Relaxed crystal structures

Zr3Pt3Sb4 (I-43d), relaxed in PBE:
{"group": "I-43d", "cell": {"a": 9.483}, "sites": [["Zr", "12a", 0.375, 0, 0.25], ["Pt", "12b", 0.875, 0, 0.25], ["Sb", "16c", 0.0922, 0.0922, 0.0922]]}
